Relaxed surfaces of Ga3N6Na (Pmn21)

Miller indices refer to the conventional cell with roughly a = 3.2 Å, b = 14.2 Å, c = 5.2 Å. A slab's termination, or an adsorbate's site, needn't be the most stable one. Unless it was free, the lattice is the bulk crystal's, which may come from another functional.

A (010) slab (6 Ga, 12 N and 2 Na atoms), relaxed in r2SCAN:
20
Lattice="3.1925 0 0 0 5.2207 0 0 0 28.0214" pbc="T T F"
N 1.596 3.795 7.512
N 1.596 4.741 8.17
N 1.596 0.472 8.898
Na 0 2.346 8.855
N 1.596 3.163 10.786
Ga 1.596 5.043 10.922
N 0 0.584 11.692
Ga 0 2.559 11.7
N 0 3.193 13.572
Ga 0 5.153 13.565
N 1.596 0.583 14.45
Ga 1.596 2.543 14.456
N 1.596 3.194 16.329
Ga 1.596 5.169 16.322
Ga 0 2.433 17.099
N 0 0.553 17.235
N 0 3.083 19.124
Na 1.596 4.956 19.167
N 0 2.131 19.851
N 0 1.185 20.509
